Relaxed structures: Cmcm TiSi2(021) on R-3m KDyS2(0001)

3 cells of TiSi2(021) on 6 of KDyS2(0001), with [11-2] along [1-210]; the film is strained by +4.2% and −0.1% in the plane and −0.5% along its normal. The learned potential PET-MAD placed the film on the substrate, for up to three pairs of terminations. DFT then relaxed up to 6 Å on each side of the interface, with the rest of the substrate held and the rest of the film rigid, and the same atoms of each slab alone.

The interface (18 Dy, 18 K, 36 S, 48 Si and 24 Ti atoms), relaxed in r2SCAN+rVV10:
144
Lattice="-8.0367 0 0 -2.0092 -10.44 0 0 0 50.4" pbc="T T F"
K -8.063 -6.976 7.415
K -2.035 -3.496 7.415
K -4.044 -0.016 7.415
S -6.036 -8.123 9.256
S -2.005 -8.116 9.293
S -8.045 -4.644 9.256
S -4.014 -4.636 9.293
S -6.023 -1.156 9.293
S -2.017 -1.163 9.256
Dy -4.004 -9.274 10.737
Dy -6.013 -5.794 10.737
Dy -8.022 -2.314 10.737
Dy -8.058 -9.291 10.783
Dy -2.03 -5.811 10.783
Dy -4.04 -2.331 10.783
S -6.013 -10.43 12.253
S -4.034 -6.968 12.254
S -8.022 -6.95 12.253
S -6.044 -3.488 12.254
S -1.995 -3.47 12.253
S -0.016 -0.008 12.254
K -6.028 -8.12 14.385
K -2.009 -8.12 14.385
K -8.037 -4.64 14.385
K -4.018 -4.64 14.385
K -6.028 -1.16 14.385
K -2.009 -1.16 14.385
S -8.037 -9.28 16.54
S -4.018 -9.28 16.54
S -6.028 -5.8 16.54
S -2.009 -5.8 16.54
S -8.037 -2.32 16.54
S -4.018 -2.32 16.54
Dy -8.037 -6.96 18.022
Dy -4.018 -6.96 18.022
Dy -6.028 -3.48 18.022
Dy -2.009 -3.48 18.022
Dy -4.018 0 18.022
Dy 0 0 18.022
S -6.028 -8.12 19.505
S -2.009 -8.12 19.505
S -8.037 -4.64 19.505
S -4.018 -4.64 19.505
S -6.028 -1.16 19.505
S -2.009 -1.16 19.505
K -8.037 -9.28 21.659
K -4.018 -9.28 21.659
K -6.028 -5.8 21.659
K -2.009 -5.8 21.659
K -8.037 -2.32 21.659
K -4.018 -2.32 21.659
S -8.033 -6.966 23.772
S -4.007 -6.952 23.782
S -6.017 -3.471 23.791
S -2.025 -3.49 23.779
S -8.014 -0.005 23.784
S -4.029 -0.011 23.788
Dy -6.008 -8.111 25.273
Dy -2.007 -8.135 25.286
Dy -4.046 -4.651 25.31
Dy -8.024 -4.633 25.267
Dy -6.04 -1.172 25.332
Dy -1.989 -1.159 25.264
S -3.998 -9.277 26.696
S -6.051 -5.81 26.746
S -2.011 -5.804 26.709
S -8.053 -2.335 26.73
S -8.009 -9.275 26.751
S -3.999 -2.316 26.756
K -5.875 -10.403 28.69
K -8.151 -6.96 28.711
K -2.009 -3.556 28.7
Si -6.63 -8.381 31.418
Si -5.987 -4.901 31.376
Si -5.334 -1.457 31.396
Si -3.131 -9.243 31.683
Si -2.45 -5.749 31.689
Si -1.807 -2.235 31.754
Ti -8.644 -9.763 32.456
Ti -7.967 -6.274 32.481
Ti -7.313 -2.802 32.465
Ti -4.697 -7.03 32.664
Ti -4.038 -3.561 32.662
Ti -3.365 -0.08 32.673
Si -2.104 -7.637 33.198
Si -1.438 -4.159 33.214
Si -0.756 -0.661 33.23
Si -6.847 -8.353 33.689
Si -6.167 -4.872 33.671
Si -5.505 -1.394 33.678
Si -4.661 -8.859 34.493
Si -3.996 -5.381 34.497
Si -3.329 -1.906 34.498
Si -9.609 -9.548 34.877
Si -8.943 -6.072 34.879
Si -8.274 -2.594 34.879
Ti -7.024 -10.124 35.544
Ti -6.353 -6.639 35.543
Ti -5.685 -3.163 35.542
Ti -2.999 -7.419 35.82
Ti -2.332 -3.94 35.824
Ti -1.662 -0.458 35.822
Si -8.463 -7.991 36.429
Si -7.795 -4.513 36.428
Si -7.125 -1.032 36.428
Si -5.308 -8.694 36.828
Si -4.638 -5.214 36.828
Si -3.969 -1.734 36.828
Si -3.092 -9.207 37.66
Si -2.422 -5.727 37.66
Si -1.752 -2.247 37.66
Si -7.962 -9.911 38.027
Si -7.293 -6.431 38.027
Si -6.623 -2.951 38.027
Ti -4.731 -7.008 38.648
Ti -4.061 -3.527 38.648
Ti -3.392 -0.047 38.648
Ti -9.409 -7.779 38.902
Ti -8.74 -4.299 38.902
Ti -8.07 -0.819 38.902
Si -6.841 -8.344 39.574
Si -6.171 -4.864 39.574
Si -5.502 -1.384 39.574
Si -3.737 -9.046 39.978
Si -3.068 -5.566 39.978
Si -2.398 -2.086 39.978
Si -9.567 -9.562 40.766
Si -8.897 -6.082 40.766
Si -8.227 -2.602 40.766
Si -6.303 -10.266 41.199
Si -5.633 -6.785 41.199
Si -4.963 -3.305 41.199
Ti -3.042 -7.4 41.809
Ti -2.372 -3.92 41.809
Ti -1.702 -0.44 41.809
Ti -7.786 -8.137 42.009
Ti -7.117 -4.657 42.009
Ti -6.447 -1.177 42.009
Si -5.278 -8.655 42.707
Si -4.608 -5.175 42.707
Si -3.938 -1.695 42.707
Si -9.746 -9.527 43.064
Si -9.077 -6.047 43.064
Si -8.407 -2.567 43.064

The strained slab of Cmcm TiSi2(021) alone (48 Si and 24 Ti atoms), relaxed in r2SCAN+rVV10:
72
Lattice="-8.0367 0 0 -2.0092 -10.44 0 0 0 25.6" pbc="T T F"
Si -6.67 -8.383 6.955
Si -6.001 -4.903 6.955
Si -5.331 -1.423 6.955
Si -3.148 -9.234 7.253
Si -2.478 -5.753 7.253
Si -1.808 -2.273 7.253
Ti -8.65 -9.759 8.009
Ti -7.98 -6.279 8.009
Ti -7.31 -2.799 8.009
Ti -4.716 -7.037 8.226
Ti -4.046 -3.558 8.226
Ti -3.376 -0.077 8.226
Si -2.114 -7.639 8.761
Si -1.444 -4.159 8.761
Si -0.774 -0.679 8.761
Si -6.845 -8.357 9.241
Si -6.175 -4.877 9.241
Si -5.506 -1.397 9.241
Si -4.663 -8.866 10.05
Si -3.993 -5.386 10.05
Si -3.324 -1.905 10.05
Si -9.616 -9.554 10.431
Si -8.947 -6.074 10.431
Si -8.277 -2.594 10.431
Ti -7.029 -10.123 11.103
Ti -6.359 -6.643 11.103
Ti -5.689 -3.163 11.103
Ti -3.006 -7.421 11.382
Ti -2.336 -3.941 11.382
Ti -1.666 -0.461 11.382
Si -8.468 -7.995 11.986
Si -7.798 -4.514 11.986
Si -7.128 -1.034 11.986
Si -5.311 -8.696 12.387
Si -4.641 -5.216 12.387
Si -3.971 -1.736 12.387
Si -3.094 -9.209 13.218
Si -2.424 -5.729 13.218
Si -1.755 -2.249 13.218
Si -7.965 -9.914 13.586
Si -7.295 -6.434 13.586
Si -6.626 -2.954 13.586
Ti -4.734 -7.01 14.207
Ti -4.064 -3.53 14.207
Ti -3.394 -0.05 14.207
Ti -9.412 -7.781 14.461
Ti -8.742 -4.301 14.461
Ti -8.073 -0.821 14.461
Si -6.844 -8.346 15.132
Si -6.174 -4.866 15.132
Si -5.504 -1.386 15.132
Si -3.74 -9.049 15.537
Si -3.07 -5.569 15.537
Si -2.401 -2.089 15.537
Si -9.569 -9.564 16.325
Si -8.9 -6.084 16.325
Si -8.23 -2.604 16.325
Si -6.305 -10.268 16.758
Si -5.636 -6.788 16.758
Si -4.966 -3.308 16.758
Ti -3.044 -7.402 17.367
Ti -2.375 -3.922 17.367
Ti -1.705 -0.442 17.367
Ti -7.789 -8.139 17.567
Ti -7.119 -4.659 17.567
Ti -6.45 -1.179 17.567
Si -5.28 -8.658 18.265
Si -4.611 -5.178 18.265
Si -3.941 -1.698 18.265
Si -9.749 -9.529 18.623
Si -9.079 -6.049 18.623
Si -8.41 -2.569 18.623
